Relaxed structures: I4/mmm TaNi2(001) on Fm-3m TiN(100)

1 cell of TaNi2(001) on 1 of TiN(100), with [100] along [011]; the film is strained by −4.5% and −4.5% in the plane and +3.9% along its normal. The learned potential PET-MAD placed the film on the substrate, for up to three pairs of terminations. DFT then relaxed up to 6 Å on each side of the interface, with the rest of the substrate held and the rest of the film rigid, and the same atoms of each slab alone.

The interface (6 N, 6 Ni, 3 Ta and 6 Ti atoms), relaxed in r2SCAN+rVV10:
21
Lattice="2.9929 0 0 0 2.9929 0 0 0 38.4" pbc="T T F"
N 0.001 2.993 7.531
Ti 1.496 1.494 7.713
N 1.496 1.495 9.694
Ti 2.991 2.991 9.714
Ti 1.494 1.496 11.794
N 2.992 2.992 11.824
N 1.495 1.496 13.903
Ti 2.991 2.992 13.906
Ti 1.495 1.496 15.991
N 2.991 2.992 16.073
N 1.495 1.496 18.082
Ti 2.991 2.992 18.174
Ni 1.495 1.495 19.977
Ta 2.991 2.991 21.467
Ni 1.495 1.495 22.826
Ni 2.991 2.992 24.116
Ta 1.495 1.495 25.513
Ni 2.989 2.993 26.874
Ni 1.491 1.496 28.169
Ta 2.985 2.988 29.615
Ni 1.488 1.493 30.976

The strained slab of I4/mmm TaNi2(001) alone (6 Ni and 3 Ta atoms), relaxed in r2SCAN+rVV10:
9
Lattice="2.9929 0 0 0 2.9929 0 0 0 24" pbc="T T F"
Ni 1.496 1.493 6.533
Ta 2.992 2.99 7.918
Ni 1.496 1.493 9.31
Ni 2.993 2.99 10.598
Ta 1.496 1.493 12.001
Ni 2.99 2.991 13.362
Ni 1.493 1.494 14.657
Ta 2.986 2.986 16.103
Ni 1.489 1.491 17.464
